Relaxed crystal structures

CaMg2Ga2N4 (Cm), relaxed in r2SCAN:
{"group": "Cm", "cell": {"a": 11.35, "b": 3.291, "c": 8.157, "beta": 132.48}, "sites": [["Ca", "2a", 0, 0, 0], ["Mg", "2a", 0.2049, 0, 0.8536], ["Mg", "2a", 0.6699, 0, 0.4882], ["Ga", "2a", 0.4126, 0, 0.6173], ["Ga", "2a", 0.8525, 0, 0.2175], ["N", "2a", 0.2808, 0, 0.6911], ["N", "2a", 0.4386, 0, 0.1908], ["N", "2a", 0.6272, 0, 0.9137], ["N", "2a", 0.8484, 0, 0.4473]]}

MgZnMo2N4 (P-3m1), relaxed in r2SCAN:
{"group": "P-3m1", "cell": {"a": 2.907, "c": 10.609}, "sites": [["Mg", "1a", 0, 0, 0], ["Zn", "1b", 0, 0, 0.5], ["Mo", "2d", "1/3", "2/3", 0.7522], ["N", "2d", "1/3", "2/3", 0.1265], ["N", "2d", "1/3", "2/3", 0.3697]]}

MgZnMo2N4 (R3m), relaxed in r2SCAN:
{"group": "R3m", "cell": {"a": 2.913, "c": 33.312}, "sites": [["Mg", "3a", 0, 0, 0], ["N", "3a", "1/3", "2/3", 0.039], ["Mo", "3a", "2/3", "1/3", 0.0781], ["N", "3a", "1/3", "2/3", 0.1147], ["Zn", "3a", "1/3", "2/3", 0.1707], ["N", "3a", 0, 0, 0.2089], ["Mo", "3a", "2/3", "1/3", 0.2483], ["N", "3a", 0, 0, 0.2867]]}

MgZnMo2N4 (R3m), relaxed in r2SCAN:
{"group": "R3m", "cell": {"a": 2.918, "c": 32.799}, "sites": [["Mg", "3a", 0, 0, 0], ["N", "3a", "2/3", "1/3", 0.0388], ["Mo", "3a", "1/3", "2/3", 0.0785], ["N", "3a", "2/3", "1/3", 0.1156], ["Zn", "3a", "2/3", "1/3", 0.1724], ["N", "3a", 0, 0, 0.2115], ["Mo", "3a", "1/3", "2/3", 0.2514], ["N", "3a", 0, 0, 0.2902]]}

CaMgMo2N4 (P-3m1), relaxed in r2SCAN:
{"group": "P-3m1", "cell": {"a": 2.963, "c": 10.964}, "sites": [["Mg", "1a", 0, 0, 0], ["Ca", "1b", 0, 0, 0.5], ["Mo", "2d", "1/3", "2/3", 0.7608], ["N", "2d", "1/3", "2/3", 0.1218], ["N", "2d", "1/3", "2/3", 0.3534]]}

SrMgMo2N4 (P-3m1), relaxed in r2SCAN:
{"group": "P-3m1", "cell": {"a": 2.992, "c": 11.284}, "sites": [["Mg", "1a", 0, 0, 0], ["Sr", "1b", 0, 0, 0.5], ["Mo", "2d", "1/3", "2/3", 0.768], ["N", "2d", "1/3", "2/3", 0.1181], ["N", "2d", "1/3", "2/3", 0.3415]]}

MgMo2N4 (Pmma), relaxed in r2SCAN:
{"group": "Pmma", "cell": {"a": 10.6, "b": 2.926, "c": 4.982}, "sites": [["Mg", "2a", 0, 0, 0], ["Mo", "2e", 0.25, 0, 0.6653], ["Mo", "2f", 0.25, 0.5, 0.1794], ["N", "4i", 0.1364, 0, 0.3357], ["N", "4j", 0.1348, 0.5, 0.8468]]}

LiMgMoN3 (Cc), relaxed in r2SCAN:
{"group": "Cc", "cell": {"a": 9.875, "b": 5.84, "c": 5.258, "beta": 89.83}, "sites": [["Li", "4a", 0.17, 0.342, 0], ["Mg", "4a", 0.835, 0.3356, 0.0037], ["Mo", "4a", 0.0038, 0.1651, 0.5004], ["N", "4a", 0.1535, 0.311, 0.4054], ["N", "4a", 0.8558, 0.3251, 0.4007], ["N", "4a", -0.0005, 0.1437, 0.8656]]}

CaMgMo2N4 (P63/mmc), relaxed in r2SCAN:
{"group": "P6_3/mmc", "cell": {"a": 2.955, "c": 21.987}, "sites": [["Mg", "2a", 0, 0, 0], ["Ca", "2b", 0, 0, 0.25], ["Mo", "4f", "1/3", "2/3", 0.8807], ["N", "4f", "1/3", "2/3", 0.0608], ["N", "4f", "1/3", "2/3", 0.1764]]}

CaMgMo2N4 (P21/m), relaxed in r2SCAN:
{"group": "P2_1/m", "cell": {"a": 5.278, "b": 3.024, "c": 10.825, "beta": 97.34}, "sites": [["Mg", "2e", 0.2442, 0.25, 0.0084], ["Ca", "2e", 0.7446, 0.25, 0.509], ["Mo", "2e", 0.961, 0.25, 0.2405], ["Mo", "2e", 0.463, 0.25, 0.7617], ["N", "2e", 0.6161, 0.25, 0.1146], ["N", "2e", 0.8807, 0.25, 0.8684], ["N", "2e", 0.3707, 0.25, 0.34], ["N", "2e", 0.1222, 0.25, 0.6369]]}
